Relaxed structures: I41/amd Sn(101) on Im-3m W(110)

4 cells of Sn(101) on 11 of W(110), with [1-1-1] along [1-10]; the film is strained by +1.0% and −1.0% in the plane and +0.2% along its normal. The learned potential PET-MAD placed the film on the substrate, for up to three pairs of terminations. DFT then relaxed up to 6 Å on each side of the interface, with the rest of the substrate held and the rest of the film rigid, and the same atoms of each slab alone.

The interface (Sn40W66), relaxed in r2SCAN+rVV10:
106
Lattice="-3.6475 2.5792 0 -11.8545 -12.8959 0 0 0 38.4" pbc="T T F"
W -13.677 -11.604 6.722
W -10.942 -11.604 6.722
W -11.854 -9.024 6.722
W -9.118 -9.024 6.722
W -10.03 -6.445 6.722
W -7.294 -6.445 6.722
W -8.206 -3.866 6.722
W -5.47 -3.866 6.722
W -6.382 -1.287 6.722
W -3.647 -1.287 6.722
W -4.559 1.292 6.722
W -11.853 -12.895 8.873
W -12.765 -10.315 8.873
W -10.03 -10.315 8.873
W -10.941 -7.736 8.873
W -8.206 -7.736 8.873
W -9.118 -5.157 8.873
W -6.382 -5.157 8.873
W -7.294 -2.578 8.873
W -4.558 -2.578 8.873
W -5.47 0.001 8.873
W -2.734 0.001 8.873
W -10.943 -11.606 11.101
W -11.854 -9.027 11.101
W -9.119 -9.027 11.101
W -10.031 -6.448 11.101
W -7.295 -6.448 11.101
W -8.207 -3.869 11.101
W -5.471 -3.869 11.101
W -6.383 -1.29 11.101
W -3.647 -1.29 11.101
W -4.559 1.29 11.101
W -1.824 1.29 11.101
W -11.86 -12.888 13.327
W -12.774 -10.303 13.331
W -10.04 -10.302 13.335
W -10.949 -7.724 13.345
W -6.378 -5.171 13.345
W -7.286 -2.594 13.335
W -4.552 -2.593 13.331
W -5.465 -0.008 13.326
W -2.735 -0.001 13.322
W -8.21 -7.733 13.355
W -9.117 -5.162 13.355
W -13.697 -11.59 15.547
W -3.628 -1.308 15.548
W -4.558 1.289 15.541
W -10.97 -11.582 15.56
W -11.886 -9.009 15.566
W -9.134 -9.006 15.592
W -7.296 -6.457 15.61
W -10.032 -6.437 15.609
W -8.193 -3.887 15.591
W -5.442 -3.887 15.567
W -6.354 -1.311 15.558
W -11.884 -12.872 17.744
W -5.439 -0.029 17.741
W -2.734 0.002 17.714
W -12.819 -10.291 17.774
W -10.095 -10.311 17.775
W -10.987 -7.733 17.783
W -8.24 -7.746 17.837
W -6.344 -5.159 17.787
W -9.085 -5.144 17.834
W -7.229 -2.584 17.771
W -4.509 -2.602 17.777
Sn -2.624 -1.472 20.12
Sn -11.719 -11.134 20.201
Sn -12.465 -8.309 20.221
Sn -10.112 -6.588 20.172
Sn -7.251 -6.255 20.218
Sn -4.855 -4.602 20.204
Sn -5.61 -1.781 20.237
Sn -2.87 1.454 20.151
Sn -8.073 -3.05 23.031
Sn -2.408 -1.663 23.034
Sn -9.99 -7.1 23.118
Sn -3.085 1.529 23.143
Sn -11.967 -11.09 23.206
Sn -9.257 -9.916 23.211
Sn -7.334 -5.858 23.334
Sn -5.362 -1.927 23.411
Sn -12.517 -9.161 25.647
Sn -10.465 -5.292 25.647
Sn -4.766 -4.003 25.647
Sn -2.714 -0.134 25.647
Sn -11.803 -12.02 26.339
Sn -9.751 -8.151 26.339
Sn -7.699 -4.282 26.339
Sn -5.647 -0.413 26.339
Sn -12.891 -7.681 28.537
Sn -7.192 -6.391 28.537
Sn -5.14 -2.522 28.537
Sn -3.088 1.346 28.537
Sn -12.174 -10.566 29.091
Sn -10.122 -6.697 29.091
Sn -8.07 -2.828 29.091
Sn -2.371 -1.539 29.091
Sn -11.657 -12.671 31.24
Sn -9.605 -8.802 31.24
Sn -7.554 -4.933 31.24
Sn -5.502 -1.064 31.24
Sn -12.551 -9.057 31.731
Sn -10.499 -5.188 31.731
Sn -4.8 -3.898 31.731
Sn -2.748 -0.03 31.731

The strained slab of I41/amd Sn(101) alone (Sn40), relaxed in r2SCAN+rVV10:
40
Lattice="-3.6475 2.5792 0 -11.8545 -12.8959 0 0 0 25.6" pbc="T T F"
Sn -9.969 -7.1 6.838
Sn -8.373 -2.729 6.948
Sn -2.27 -2.132 6.868
Sn -11.823 -11.498 7.075
Sn -5.401 -2.525 7.553
Sn -2.978 0.847 7.588
Sn -12.479 -8.596 7.7
Sn -7.102 -7.01 7.693
Sn -10.067 -6.79 9.824
Sn -2.401 -1.597 9.808
Sn -8.015 -2.937 9.865
Sn -12.135 -10.635 9.955
Sn -9.333 -9.651 10.435
Sn -3.233 1.963 10.403
Sn -7.329 -5.726 10.478
Sn -5.294 -1.809 10.517
Sn -12.521 -9.138 12.615
Sn -10.47 -5.269 12.615
Sn -4.77 -3.979 12.615
Sn -2.719 -0.111 12.615
Sn -11.807 -11.996 13.307
Sn -9.755 -8.127 13.307
Sn -7.704 -4.259 13.307
Sn -5.652 -0.39 13.307
Sn -12.896 -7.658 15.506
Sn -7.197 -6.368 15.506
Sn -5.145 -2.499 15.506
Sn -3.093 1.37 15.506
Sn -12.178 -10.542 16.059
Sn -10.126 -6.674 16.059
Sn -8.075 -2.805 16.059
Sn -2.375 -1.515 16.059
Sn -11.662 -12.648 18.208
Sn -9.61 -8.779 18.208
Sn -7.558 -4.91 18.208
Sn -5.507 -1.041 18.208
Sn -12.555 -9.033 18.7
Sn -10.504 -5.165 18.7
Sn -4.804 -3.875 18.7
Sn -2.752 -0.006 18.7
